Relaxed point defects in Se3Ca4Sb2Al2 (R-3m)

Each is one defect in a periodic cell, named by the atoms that it adds and removes. Nearby atoms may have rearranged, and its site needn't be the most stable one. Unless it was free, the lattice is the bulk crystal's, which may come from another functional.

Ca in place of one Sb atom (Al14Ca29Sb13Se21, charge +1, atomic moments summing to 0.7 μB), loosely relaxed in r2SCAN:
77
Lattice="-8.5061 -7.3665 0 2.1265 -11.0497 0 0 -2.4555 19.1153" pbc="T T T"
Se -4.25 -14.767 0.006
Se -6.374 -11.104 0.005
Se -2.114 -11.098 0.002
Se -4.247 -7.406 -0.001
Se 0.002 -7.42 0.016
Se -2.128 -3.732 0.001
Se 0.001 -0.045 0.002
Ca -6.373 -13.536 1.717
Ca -2.111 -13.531 1.708
Ca 0.013 -9.86 1.713
Ca -4.234 -9.85 1.679
Ca -2.12 -6.168 1.703
Ca -6.374 -6.14 1.687
Ca -0.014 -2.477 1.683
Se -6.361 -15.98 3.437
Se -4.216 -12.274 3.415
Se 0.003 -12.29 3.448
Se -2.135 -8.63 3.44
Se -6.37 -8.547 3.373
Se -4.233 -4.928 3.444
Se -0.011 -4.9 3.398
Ca -6.372 -10.916 4.958
Ca -0.02 -7.375 5.047
Ca -6.374 -18.431 5.109
Ca -4.184 -14.739 5.089
Ca -2.137 -11.058 5.142
Ca -4.241 -7.378 5.117
Ca -2.108 -3.682 5.126
Sb -6.363 -13.298 6.839
Sb -2.106 -6.148 7.199
Sb -4.257 -17.199 7.272
Sb -2.042 -13.424 7.347
Sb -4.345 -9.784 7.33
Sb 0.017 -9.84 7.275
Sb 0.012 -2.457 7.283
Al -6.386 -15.688 7.878
Al -4.308 -12.297 8.316
Al -2.16 -8.584 8.328
Al 0.048 -4.953 8.304
Al -4.229 -4.883 8.331
Al 0.11 -12.259 8.584
Al -6.473 -8.573 8.576
Al -6.392 -14.154 9.989
Ca -6.419 -17.264 10.43
Al -2.139 -16.02 10.862
Al -4.364 -12.437 10.898
Al -2.147 -8.694 10.86
Al 0.077 -5.081 10.891
Al 0.286 -12.255 11.233
Al -6.648 -8.529 11.221
Sb -4.399 -14.995 11.919
Sb -2.168 -11.196 11.885
Sb 0.09 -7.612 11.93
Sb -2.08 -3.796 11.907
Sb -6.411 -11.101 12.024
Sb -4.248 -7.43 11.97
Ca -2.167 -13.617 13.973
Ca -0.075 -9.957 14.036
Ca -4.245 -9.898 14.042
Ca -2.099 -6.235 14.007
Ca -0.022 -2.544 14.036
Ca -4.195 -17.301 14.068
Ca -6.393 -13.612 14.061
Se -6.393 -16.094 15.682
Se -2.12 -16.033 15.701
Se -4.251 -12.364 15.704
Se -0.01 -12.364 15.684
Se -6.399 -8.671 15.711
Se -2.12 -8.674 15.71
Se -0.004 -4.992 15.715
Ca -6.388 -18.485 17.424
Ca -4.25 -14.798 17.411
Ca -0.001 -14.798 17.413
Ca -6.379 -11.119 17.419
Ca -2.126 -11.121 17.419
Ca -4.251 -7.423 17.42
Ca 0.006 -7.439 17.423

Ca in place of one Sb atom (Al14Ca29Sb13Se21, charge +3), relaxed in r2SCAN:
77
Lattice="-8.5061 -7.3665 0 2.1265 -11.0497 0 0 -2.4555 19.1153" pbc="T T T"
Se -4.251 -14.761 0.017
Se -6.376 -11.092 0.026
Se -2.115 -11.091 0.02
Se -4.253 -7.404 0.008
Se -0.005 -7.422 0.033
Se -2.135 -3.726 0.021
Se -0.003 -0.042 0.018
Ca -6.381 -13.531 1.713
Ca -2.119 -13.524 1.712
Ca 0.002 -9.854 1.723
Ca -4.237 -9.836 1.684
Ca -2.135 -6.168 1.703
Ca -6.381 -6.131 1.69
Ca -0.023 -2.464 1.69
Se -4.222 -12.26 3.423
Se -6.375 -8.517 3.397
Se -0.027 -4.895 3.395
Se -6.375 -15.969 3.453
Se -0.011 -12.276 3.478
Se -2.151 -8.621 3.471
Se -4.245 -4.926 3.461
Ca -6.389 -10.906 4.897
Ca -4.203 -14.72 5.043
Ca -0.034 -7.349 5.016
Ca -6.386 -18.416 5.091
Ca -2.146 -11.049 5.122
Ca -4.25 -7.365 5.112
Ca -2.131 -3.681 5.085
Sb -6.364 -13.247 6.819
Sb -2.102 -6.131 7.222
Sb -0.011 -2.496 7.235
Sb -4.27 -17.154 7.301
Sb 0.011 -9.788 7.332
Sb -2.086 -13.404 7.385
Sb -4.369 -9.79 7.391
Al -6.389 -15.623 7.828
Al -4.349 -12.299 8.344
Al -2.198 -8.552 8.341
Al 0.066 -4.968 8.306
Al -4.216 -4.865 8.33
Al 0.113 -12.248 8.468
Al -6.531 -8.553 8.464
Al -6.341 -14.168 9.998
Ca -6.398 -17.271 10.295
Al -2.137 -16.044 10.845
Al -2.171 -8.684 10.865
Al 0.087 -5.126 10.927
Al -4.283 -12.461 10.98
Al 0.391 -12.383 11.071
Al -6.665 -8.664 11.088
Sb -2.033 -11.213 11.842
Sb -4.395 -15.026 11.931
Sb 0.131 -7.656 11.919
Sb -2.046 -3.84 11.901
Sb -4.343 -7.439 11.972
Sb -6.393 -11.143 12.061
Ca -2.147 -13.614 14.025
Ca -6.385 -13.636 14.136
Ca -4.233 -9.907 14.091
Ca -2.105 -6.256 14.054
Ca -0.006 -2.615 14.14
Ca -4.185 -17.271 14.183
Ca -0.055 -9.913 14.15
Se -6.386 -16.091 15.727
Se -2.099 -16.024 15.717
Se -4.237 -12.367 15.704
Se 0.003 -12.365 15.679
Se -6.399 -8.677 15.719
Se -2.127 -8.672 15.725
Se -0.007 -5.023 15.74
Ca -6.387 -18.489 17.468
Ca -4.243 -14.784 17.458
Ca 0 -14.794 17.455
Ca -6.373 -11.119 17.455
Ca -2.126 -11.122 17.455
Ca -4.253 -7.42 17.46
Ca 0 -7.438 17.478

Ca in place of one Sb atom (Al14Ca29Sb13Se21, charge -1), relaxed in r2SCAN:
77
Lattice="-8.5061 -7.3665 0 2.1265 -11.0497 0 0 -2.4555 19.1153" pbc="T T T"
Se -4.254 -14.776 0.013
Se -6.379 -11.112 0
Se -2.12 -11.107 0.001
Se -4.252 -7.411 0.007
Se 0.003 -7.418 0.02
Se -2.129 -3.737 0.001
Se -0.003 -0.046 0.004
Ca -6.376 -13.54 1.731
Ca -2.118 -13.534 1.717
Ca -4.24 -9.864 1.684
Ca 0.008 -9.87 1.718
Ca -6.377 -6.152 1.7
Ca -2.122 -6.173 1.711
Ca -0.015 -2.486 1.691
Se -6.362 -15.993 3.422
Se -4.226 -12.286 3.418
Se 0.004 -12.307 3.43
Se -6.373 -8.577 3.365
Se -2.14 -8.638 3.421
Se -4.233 -4.929 3.437
Se -0.013 -4.908 3.403
Ca -6.378 -10.927 5.028
Ca -6.374 -18.444 5.136
Ca -4.181 -14.758 5.141
Ca -4.243 -7.387 5.133
Ca -0.02 -7.407 5.083
Ca -2.147 -11.073 5.171
Ca -2.1 -3.687 5.17
Sb -6.373 -13.349 6.854
Sb -4.254 -17.235 7.246
Sb 0.018 -9.885 7.223
Sb -2.112 -6.163 7.199
Sb -2.013 -13.444 7.342
Sb -4.334 -9.782 7.303
Sb 0.019 -2.441 7.316
Al -6.393 -15.752 7.945
Al -4.291 -12.307 8.295
Al -2.127 -8.616 8.321
Al -4.25 -4.903 8.346
Al 0.039 -4.947 8.326
Al 0.108 -12.254 8.698
Al -6.445 -8.587 8.67
Al -6.409 -14.086 9.984
Ca -6.383 -17.217 10.603
Al -4.432 -12.449 10.847
Al -2.118 -16.019 10.897
Al -2.1 -8.733 10.866
Al 0.087 -5.068 10.892
Al -6.633 -8.434 11.349
Al 0.269 -12.125 11.397
Sb -2.256 -11.207 11.894
Sb -4.159 -7.455 11.947
Sb -2.089 -3.747 11.904
Sb -4.352 -14.97 11.951
Sb -6.409 -11.07 12.01
Sb 0.06 -7.586 11.967
Ca -0.024 -2.447 13.946
Ca -4.172 -17.336 13.987
Ca -6.388 -13.597 14.008
Ca -2.163 -13.62 13.952
Ca -0.103 -9.982 13.976
Ca -4.255 -9.889 14.019
Ca -2.088 -6.211 13.972
Se -6.387 -16.097 15.67
Se -2.121 -16.04 15.716
Se -4.256 -12.365 15.725
Se -0.02 -12.361 15.715
Se -6.395 -8.665 15.734
Se -2.126 -8.674 15.726
Se 0.003 -4.97 15.709
Ca -6.391 -18.48 17.403
Ca -4.257 -14.813 17.387
Ca 0.003 -14.802 17.388
Ca -6.386 -11.12 17.398
Ca -2.131 -11.119 17.409
Ca -4.251 -7.426 17.403
Ca 0.007 -7.439 17.387

Ca in place of one Sb atom (Al14Ca29Sb13Se21, charge +2, atomic moments summing to 0.3 μB), loosely relaxed in r2SCAN:
77
Lattice="-8.5061 -7.3665 0 2.1265 -11.0497 0 0 -2.4555 19.1153" pbc="T T T"
Se -4.249 -14.764 0.016
Se -6.375 -11.095 0.02
Se -2.113 -11.092 0.013
Se -4.249 -7.403 0.006
Se -0.004 -7.421 0.029
Se -2.134 -3.727 0.018
Se -0.003 -0.041 0.013
Ca -6.377 -13.531 1.715
Ca -2.118 -13.523 1.716
Ca 0.005 -9.855 1.725
Ca -4.236 -9.839 1.687
Ca -2.13 -6.167 1.709
Ca -6.38 -6.136 1.694
Ca -0.021 -2.465 1.691
Se -6.371 -15.97 3.447
Se -4.219 -12.265 3.425
Se -6.374 -8.53 3.387
Se -0.02 -4.896 3.395
Se -0.007 -12.278 3.469
Se -2.142 -8.622 3.465
Se -4.243 -4.922 3.454
Ca -6.38 -10.912 4.928
Ca -0.023 -7.351 5.042
Ca -6.38 -18.419 5.109
Ca -4.201 -14.729 5.076
Ca -2.147 -11.048 5.148
Ca -4.248 -7.365 5.121
Ca -2.121 -3.68 5.11
Sb -6.355 -13.256 6.846
Sb -2.104 -6.135 7.211
Sb 0.019 -2.481 7.24
Sb -4.262 -17.177 7.287
Sb 0.019 -9.799 7.311
Sb -2.062 -13.417 7.363
Sb -4.365 -9.771 7.359
Al -6.375 -15.642 7.857
Al -4.309 -12.275 8.341
Al -2.185 -8.559 8.34
Al 0.054 -4.955 8.32
Al -4.222 -4.875 8.335
Al 0.127 -12.253 8.468
Al -6.513 -8.558 8.533
Al -6.354 -14.153 10.003
Ca -6.477 -17.259 10.338
Al -2.142 -16.043 10.861
Al -4.315 -12.462 10.928
Al -2.166 -8.704 10.868
Al 0.096 -5.108 10.914
Al 0.355 -12.38 11.09
Al -6.739 -8.606 11.168
Sb -4.397 -15.022 11.929
Sb -2.03 -11.228 11.859
Sb 0.095 -7.637 11.941
Sb -2.066 -3.834 11.919
Sb -6.391 -11.123 12.043
Sb -4.329 -7.455 11.964
Ca -2.151 -13.616 14.003
Ca -2.11 -6.258 14.034
Ca -4.181 -17.286 14.144
Ca -6.387 -13.628 14.098
Ca -4.23 -9.909 14.063
Ca -0.064 -9.917 14.127
Ca 0.001 -2.606 14.11
Se -6.384 -16.089 15.717
Se -2.105 -16.026 15.719
Se -4.24 -12.367 15.707
Se 0.008 -12.366 15.686
Se -6.394 -8.679 15.725
Se -2.129 -8.673 15.732
Se -0.004 -5.018 15.738
Ca -4.245 -14.789 17.44
Ca 0.002 -14.797 17.437
Ca -6.373 -11.12 17.441
Ca -2.125 -11.123 17.44
Ca -4.253 -7.419 17.444
Ca -6.385 -18.487 17.45
Ca 0.003 -7.438 17.461

Ca in place of one Se atom (Al14Ca29Sb14Se20, charge +2), relaxed in r2SCAN:
77
Lattice="-8.5061 -7.3665 0 2.1265 -11.0497 0 0 -2.4555 19.1153" pbc="T T T"
Ca -6.372 -13.492 1.609
Ca -2.114 -13.523 1.611
Ca -4.251 -9.828 1.617
Ca -0.009 -9.83 1.614
Ca -6.368 -6.146 1.626
Ca -2.109 -6.134 1.615
Ca -0.01 -2.462 1.61
Se -4.217 -12.283 3.36
Se 0 -12.301 3.371
Se -6.388 -8.644 3.351
Se -2.151 -8.576 3.355
Se -4.21 -4.913 3.375
Se 0.005 -4.901 3.379
Ca -6.393 -15.92 4.762
Ca -6.323 -11.113 5.021
Ca -2.091 -10.986 5.017
Ca -4.331 -7.382 5.012
Ca -2.109 -3.682 5.086
Ca -6.366 -19.017 5.175
Ca -3.694 -14.441 5.19
Ca -0.558 -7.06 5.201
Sb -4.336 -17.137 7.009
Sb -6.375 -13.592 7.022
Sb 0.079 -9.762 7.012
Sb -4.249 -9.822 7.092
Sb -1.988 -13.367 7.316
Sb -2.315 -6.084 7.317
Sb 0.048 -2.615 7.306
Al -4.3 -12.243 8.242
Al -6.339 -8.554 8.236
Al -2.131 -8.631 8.245
Al -6.389 -15.949 8.331
Al -2.301 -15.857 8.346
Al 0.154 -12.165 8.342
Al -0.009 -5.07 8.337
Al -4.279 -12.296 10.796
Al -6.364 -8.565 10.793
Al -2.096 -8.625 10.802
Al -6.369 -15.968 10.884
Al -2.193 -15.958 10.875
Al 0.05 -12.226 10.874
Al 0.029 -4.978 10.869
Sb -2.132 -3.681 11.838
Sb -2.149 -11.069 11.898
Sb -6.387 -11.024 11.888
Sb -4.232 -7.375 11.899
Sb -6.333 -18.403 11.975
Sb -4.288 -14.698 11.977
Sb -0.009 -7.407 11.97
Ca -4.237 -17.183 14.034
Ca -6.393 -13.491 14.037
Ca -2.123 -13.506 14.017
Ca -4.257 -9.822 14.017
Ca -0.006 -9.841 14.031
Ca -2.131 -6.135 14.016
Ca -0.003 -2.46 14.011
Se -6.378 -15.965 15.692
Se -2.118 -15.956 15.687
Se -4.251 -12.274 15.688
Se 0.001 -12.289 15.683
Se -6.378 -8.599 15.688
Se -2.129 -8.601 15.686
Se -0.005 -4.902 15.684
Ca -6.376 -18.419 17.38
Ca -4.252 -14.734 17.371
Ca 0.005 -14.735 17.378
Ca -2.127 -11.053 17.376
Ca -6.376 -11.05 17.376
Ca -4.25 -7.371 17.371
Ca 0.002 -7.374 17.364
Se -4.252 -17.198 19.091
Se -6.38 -13.515 19.085
Se -2.119 -13.51 19.091
Se -8.502 -9.818 19.098
Se -4.253 -9.819 19.094
Se 0.011 -9.827 19.089
Se -2.12 -6.147 19.07

Ca in place of one Se atom (Al14Ca29Sb14Se20, charge +3, atomic moments summing to 0.2 μB), relaxed in r2SCAN:
77
Lattice="-8.5061 -7.3665 0 2.1265 -11.0497 0 0 -2.4555 19.1153" pbc="T T T"
Se -6.379 -18.397 -0.002
Ca -2.114 -13.526 1.6
Ca -6.373 -13.43 1.558
Ca -0.066 -9.862 1.565
Ca -4.253 -9.828 1.61
Ca -6.312 -6.181 1.571
Ca -2.109 -6.13 1.601
Ca -0.015 -2.46 1.6
Se -4.228 -12.305 3.359
Se 0.006 -12.284 3.376
Se -6.399 -8.621 3.351
Se -2.129 -8.576 3.354
Se -4.232 -4.913 3.376
Se 0.014 -4.924 3.382
Ca -6.386 -15.92 4.921
Ca -6.321 -11.115 5.023
Ca -2.091 -10.983 5.02
Ca -4.331 -7.386 5.016
Ca -2.111 -3.684 5.093
Ca -6.367 -19.053 5.196
Ca -3.662 -14.418 5.211
Ca -0.587 -7.046 5.218
Sb -4.34 -17.137 7.01
Sb -6.373 -13.595 7.036
Sb 0.085 -9.759 7.02
Sb -4.249 -9.825 7.081
Sb -1.977 -13.357 7.334
Sb -2.325 -6.083 7.332
Sb 0.049 -2.629 7.321
Al -4.291 -12.236 8.245
Al -6.336 -8.566 8.235
Al -2.14 -8.633 8.244
Al -0.018 -5.081 8.345
Al -6.384 -15.952 8.356
Al -2.305 -15.847 8.352
Al 0.169 -12.168 8.351
Al -4.28 -12.296 10.802
Al -6.359 -8.561 10.795
Al -2.095 -8.627 10.803
Al -6.37 -15.967 10.907
Al -2.193 -15.962 10.883
Al 0.047 -12.222 10.886
Al 0.035 -4.974 10.879
Sb -2.131 -3.68 11.823
Sb -2.151 -11.068 11.89
Sb -6.384 -11.02 11.879
Sb -4.229 -7.377 11.894
Sb -6.33 -18.406 11.969
Sb -4.285 -14.698 11.973
Sb -0.014 -7.404 11.962
Ca -4.236 -17.183 14.035
Ca -6.393 -13.491 14.035
Ca -2.122 -13.504 14.018
Ca -4.258 -9.822 14.019
Ca -0.007 -9.84 14.03
Ca -2.131 -6.134 14.016
Ca -0.002 -2.461 14.013
Se -6.383 -15.965 15.686
Se -2.119 -15.957 15.682
Se -4.252 -12.274 15.682
Se 0.004 -12.289 15.679
Se -6.38 -8.594 15.685
Se -2.129 -8.599 15.68
Se -0.006 -4.902 15.679
Ca -4.259 -14.739 17.348
Ca -0.004 -7.373 17.349
Ca -6.376 -18.418 17.367
Ca 0.006 -14.738 17.361
Ca -2.121 -11.054 17.353
Ca -6.379 -11.042 17.353
Ca -4.249 -7.367 17.355
Se -4.265 -17.206 19.109
Se -6.382 -13.493 19.067
Se -2.138 -13.52 19.071
Se -4.236 -9.829 19.076
Se 0.023 -9.835 19.108
Se -2.121 -6.144 19.067

Ca in place of one Se atom (Al14Ca29Sb14Se20, charge +1, atomic moments summing to 0.4 μB), loosely relaxed in r2SCAN:
77
Lattice="-8.5061 -7.3665 0 2.1265 -11.0497 0 0 -2.4555 19.1153" pbc="T T T"
Ca -2.115 -13.514 1.628
Ca -4.248 -9.82 1.635
Ca -2.115 -6.123 1.628
Ca -0.012 -2.45 1.625
Ca -6.377 -13.5 1.68
Ca -0.002 -9.824 1.65
Ca -6.376 -6.145 1.659
Se -4.2 -12.245 3.35
Se -6.371 -8.653 3.345
Se -0.021 -12.301 3.362
Se -2.156 -8.555 3.356
Se -4.207 -4.901 3.374
Se -0.018 -4.854 3.367
Ca -6.389 -15.989 4.771
Ca -6.334 -11.126 5.031
Ca -2.09 -10.972 5.034
Ca -4.328 -7.368 5.029
Ca -2.115 -3.678 5.099
Ca -6.366 -19.028 5.163
Ca -3.756 -14.432 5.166
Ca -0.468 -7.056 5.165
Sb -4.358 -17.139 6.988
Sb 0.102 -9.775 7.001
Sb -6.364 -13.595 7.052
Sb -4.263 -9.817 7.101
Sb -1.991 -13.371 7.304
Sb -2.29 -6.107 7.291
Sb 0.039 -2.626 7.329
Al -4.291 -12.245 8.232
Al -2.117 -8.654 8.216
Al -6.36 -8.54 8.228
Al -6.386 -15.958 8.329
Al -2.29 -15.886 8.296
Al 0.15 -12.163 8.334
Al -0.007 -5.086 8.32
Al -2.183 -15.957 10.835
Al -4.274 -12.293 10.787
Al -6.364 -8.568 10.785
Al -2.1 -8.626 10.777
Al -6.372 -15.969 10.877
Al 0.048 -12.234 10.866
Al 0.026 -4.982 10.854
Sb -2.147 -11.064 11.906
Sb -6.389 -11.029 11.895
Sb -4.23 -7.37 11.898
Sb -2.132 -3.685 11.852
Sb -6.336 -18.406 11.984
Sb -4.28 -14.703 11.97
Sb -0.016 -7.411 11.976
Ca -4.235 -17.181 14.026
Ca -6.392 -13.494 14.025
Ca -2.124 -13.507 14.012
Ca -4.259 -9.819 14.009
Ca -0.008 -9.842 14.027
Ca -2.132 -6.133 14.011
Ca -0.002 -2.462 14.006
Se -6.381 -15.966 15.692
Se -2.119 -15.957 15.692
Se -4.253 -12.273 15.69
Se 0.001 -12.289 15.687
Se -6.379 -8.598 15.689
Se -2.131 -8.599 15.688
Se -0.004 -4.906 15.687
Ca -6.375 -18.417 17.391
Ca -4.256 -14.734 17.381
Ca 0.008 -14.731 17.385
Ca -6.379 -11.051 17.386
Ca -2.126 -11.047 17.383
Ca -4.254 -7.369 17.379
Ca 0.002 -7.374 17.376
Se -6.376 -20.863 19.093
Se -4.257 -17.194 19.1
Se -6.381 -13.522 19.09
Se -2.115 -13.502 19.087
Se -4.259 -9.813 19.093
Se 0.012 -9.825 19.096
Se -2.124 -6.14 19.065

Al in place of one Se atom (Al15Ca28Sb14Se20, charge +1, atomic moments summing to 0.5 μB), relaxed in r2SCAN:
77
Lattice="-8.5061 -7.3665 0 2.1265 -11.0497 0 0 -2.4555 19.1153" pbc="T T T"
Se -6.38 -18.407 0.002
Se -4.259 -14.736 0.001
Se 0.01 -7.368 0
Ca -2.128 -13.522 1.682
Ca -6.374 -13.43 1.661
Ca -0.063 -9.857 1.662
Ca -4.252 -9.822 1.681
Ca -6.315 -6.177 1.663
Ca -2.107 -6.134 1.681
Ca -0.011 -2.44 1.681
Se -4.22 -12.258 3.398
Se -0.015 -12.301 3.406
Se -6.373 -8.631 3.398
Se -2.155 -8.583 3.399
Se -4.217 -4.919 3.403
Se -0.005 -4.879 3.403
Al -6.376 -15.962 3.571
Ca -6.374 -18.604 5.143
Ca -4.08 -14.645 5.136
Ca -6.355 -11.081 5.066
Ca -2.102 -11.023 5.067
Ca -4.284 -7.371 5.064
Ca -0.162 -7.267 5.125
Ca -2.12 -3.684 5.084
Sb -4.283 -17.174 7.152
Sb -6.372 -13.549 7.151
Sb -2.086 -13.471 7.23
Sb -4.247 -9.826 7.155
Sb 0.042 -9.799 7.153
Sb -2.171 -6.133 7.224
Sb 0.017 -2.506 7.227
Al -6.379 -15.955 8.309
Al -4.28 -12.265 8.261
Al 0.037 -12.237 8.286
Al -6.363 -8.58 8.261
Al -2.125 -8.614 8.263
Al 0.005 -4.962 8.283
Al -4.304 -4.891 8.29
Al -2.14 -15.968 10.842
Al -4.259 -12.292 10.819
Al 0.018 -12.26 10.842
Al -6.367 -8.585 10.82
Al -2.109 -8.61 10.823
Al 0.021 -4.935 10.838
Al -6.369 -15.964 10.862
Sb -6.367 -18.415 11.946
Sb -2.137 -11.057 11.917
Sb -6.381 -11.04 11.916
Sb -4.245 -7.368 11.925
Sb -0.007 -7.374 11.946
Sb -2.124 -3.68 11.887
Sb -4.256 -14.723 11.952
Ca -4.252 -17.186 14.036
Ca -6.385 -13.499 14.036
Ca -2.124 -13.502 14.031
Ca -4.256 -9.82 14.031
Ca -0.007 -9.826 14.032
Ca -2.131 -6.132 14.029
Ca -0.004 -2.456 14.03
Se -6.385 -15.961 15.699
Se -2.125 -15.955 15.7
Se -4.254 -12.273 15.699
Se 0.001 -12.279 15.699
Se -6.381 -8.592 15.7
Se -2.13 -8.592 15.697
Se -0.004 -4.904 15.699
Ca -6.379 -18.414 17.422
Ca -4.259 -14.735 17.401
Ca 0.004 -14.734 17.41
Ca -6.381 -11.041 17.404
Ca -2.121 -11.048 17.403
Ca -4.254 -7.362 17.406
Ca -0.005 -7.368 17.403
Se -6.384 -13.489 19.095
Se -2.137 -13.516 19.094
Se -4.236 -9.825 19.096
Se -2.125 -6.139 19.098

Al in place of one Se atom (Al15Ca28Sb14Se20, charge +3), relaxed in r2SCAN:
77
Lattice="-8.5061 -7.3665 0 2.1265 -11.0497 0 0 -2.4555 19.1153" pbc="T T T"
Se -6.38 -18.372 0.03
Se -4.291 -14.758 0.028
Se 0.041 -7.389 0.027
Ca -2.123 -13.525 1.594
Ca -6.375 -13.384 1.587
Ca -0.107 -9.88 1.584
Ca -4.255 -9.824 1.602
Ca -6.276 -6.201 1.588
Ca -2.11 -6.129 1.596
Ca -0.015 -2.45 1.597
Se -4.234 -12.272 3.336
Se -0.018 -12.278 3.342
Se -6.381 -8.61 3.335
Se -2.141 -8.588 3.338
Se -4.236 -4.929 3.348
Se 0.016 -4.894 3.342
Ca -6.33 -11.085 5.008
Ca -2.108 -10.996 5.011
Ca -4.307 -7.386 5.008
Ca -2.114 -3.683 5.021
Ca -6.384 -18.872 5.078
Ca -3.835 -14.508 5.082
Ca -0.404 -7.13 5.076
Al -6.377 -15.946 5.511
Sb -4.336 -17.135 7.102
Sb -6.367 -13.602 7.1
Sb -4.247 -9.827 7.09
Sb 0.091 -9.759 7.109
Sb -1.998 -13.388 7.201
Sb -2.279 -6.098 7.199
Sb 0.051 -2.607 7.186
Al -4.221 -12.25 8.245
Al -6.374 -8.612 8.234
Al -2.162 -8.572 8.247
Al -2.222 -15.831 8.303
Al 0.161 -12.251 8.305
Al -0.064 -5.039 8.302
Al -6.379 -15.945 8.491
Al -2.171 -15.96 10.846
Al -4.275 -12.3 10.801
Al 0.042 -12.243 10.846
Al -6.37 -8.572 10.792
Al -2.093 -8.621 10.805
Al 0.024 -4.965 10.844
Al -6.369 -15.967 11.008
Sb -2.129 -3.683 11.844
Sb -2.139 -11.067 11.876
Sb -6.388 -11.033 11.872
Sb -4.239 -7.372 11.873
Sb -6.347 -18.436 11.98
Sb -4.25 -14.697 11.987
Sb -0.027 -7.38 11.98
Ca -4.241 -17.189 14.032
Ca -6.391 -13.488 14.035
Ca -2.114 -13.5 14.029
Ca -4.256 -9.824 14.008
Ca -0.012 -9.84 14.029
Ca -2.14 -6.13 14.025
Ca -0.002 -2.469 14.023
Se -6.386 -15.968 15.684
Se -2.126 -15.96 15.694
Se -4.252 -12.272 15.683
Se 0.007 -12.287 15.692
Se -6.378 -8.595 15.686
Se -2.133 -8.6 15.686
Se -0.007 -4.903 15.694
Ca -6.376 -18.416 17.377
Ca -4.268 -14.741 17.35
Ca 0.005 -14.736 17.369
Ca -2.118 -11.054 17.353
Ca -6.379 -11.035 17.354
Ca -4.256 -7.367 17.363
Ca -0.004 -7.377 17.355
Se -6.386 -13.484 19.058
Se -2.147 -13.521 19.059
Se -4.229 -9.831 19.066
Se -2.123 -6.142 19.064

Al in place of one Se atom (Al15Ca28Sb14Se20, charge -1, atomic moments summing to 0.6 μB), relaxed in r2SCAN:
77
Lattice="-8.5061 -7.3665 0 2.1265 -11.0497 0 0 -2.4555 19.1153" pbc="T T T"
Ca -6.401 -13.461 1.72
Ca -2.134 -13.526 1.697
Ca -4.235 -9.832 1.689
Ca 0.005 -9.839 1.697
Ca -6.369 -6.201 1.711
Ca -2.109 -6.137 1.698
Ca -0.005 -2.424 1.697
Al -6.379 -15.967 3.431
Se -0.035 -12.312 3.391
Se -4.202 -12.247 3.383
Se -6.328 -8.689 3.385
Se -2.148 -8.58 3.389
Se -4.226 -4.921 3.389
Se -0.045 -4.822 3.389
Ca -6.342 -18.506 5.052
Ca -4.224 -14.697 5.078
Ca -6.361 -11.098 5.054
Ca -2.1 -11.026 5.058
Ca -4.272 -7.368 5.054
Ca -0.027 -7.277 5.062
Ca -2.14 -3.672 5.075
Sb 0.014 -9.814 7.145
Sb -4.244 -17.187 7.17
Sb -6.371 -13.494 7.198
Sb -2.119 -13.49 7.186
Sb -4.25 -9.82 7.162
Sb -2.138 -6.137 7.181
Sb 0.011 -2.472 7.179
Al -6.383 -15.954 8.269
Al -4.26 -12.255 8.298
Al 0.007 -12.252 8.28
Al -6.378 -8.582 8.285
Al -2.124 -8.599 8.275
Al -4.264 -4.898 8.295
Al -0.007 -4.913 8.299
Al -6.371 -15.967 10.82
Al -2.12 -15.962 10.842
Al -4.241 -12.278 10.844
Al 0.012 -12.278 10.83
Al -6.374 -8.601 10.834
Al -2.119 -8.604 10.827
Al 0.003 -4.922 10.844
Sb -6.379 -18.41 11.96
Sb -4.258 -14.73 11.959
Sb -6.384 -11.049 11.96
Sb -2.121 -11.047 11.965
Sb -4.254 -7.367 11.956
Sb -0.001 -7.373 11.959
Sb -2.128 -3.675 11.962
Ca -4.258 -17.187 14.033
Ca -6.384 -13.506 14.032
Ca -2.13 -13.503 14.033
Ca -4.257 -9.821 14.032
Ca 0 -9.822 14.04
Ca -2.131 -6.137 14.029
Ca -0.003 -2.45 14.037
Se -6.38 -15.961 15.713
Se -2.129 -15.961 15.705
Se -4.253 -12.28 15.706
Se -0.002 -12.277 15.712
Se -6.379 -8.592 15.711
Se -2.132 -8.592 15.706
Se -0.001 -4.916 15.699
Ca -6.377 -18.415 17.442
Ca -4.253 -14.74 17.425
Ca 0.003 -14.74 17.412
Ca -6.379 -11.055 17.413
Ca -2.124 -11.05 17.421
Ca -4.257 -7.364 17.424
Ca -0.004 -7.367 17.416
Se -4.248 -17.19 19.099
Se -6.384 -13.498 19.098
Se -2.119 -13.517 19.095
Se -4.243 -9.828 19.096
Se -0.012 -9.812 19.082
Se -2.125 -6.139 19.097
Se -0.001 -2.48 19.058
